Relaxed crystal structures

HgAu2SiTeS3 (Cm), relaxed in r2SCAN+rVV10:
{"group": "Cm", "cell": {"a": 8.633, "b": 7.82, "c": 7.181, "beta": 127.9}, "sites": [["Au", "4b", 0, 0.1951, 0], ["Hg", "2a", 0.3283, 0, 0.5078], ["Si", "2a", 0.8812, 0, 0.5088], ["Te", "2a", 0.2523, 0, 0.8215], ["S", "2a", 0.7607, 0, 0.6957], ["S", "4b", 0.3245, 0.2786, 0.2985]]}

Au2SiTeS2 (Fmmm), relaxed in r2SCAN+rVV10:
{"group": "Fmmm", "cell": {"a": 16.194, "b": 7.562, "c": 12.251}, "sites": [["Au", "16j", 0.25, 0.25, 0.128], ["Si", "8g", 0.0958, 0, 0], ["Te", "8h", 0, 0.2588, 0], ["S", "16n", 0.1678, 0, 0.1465]]}
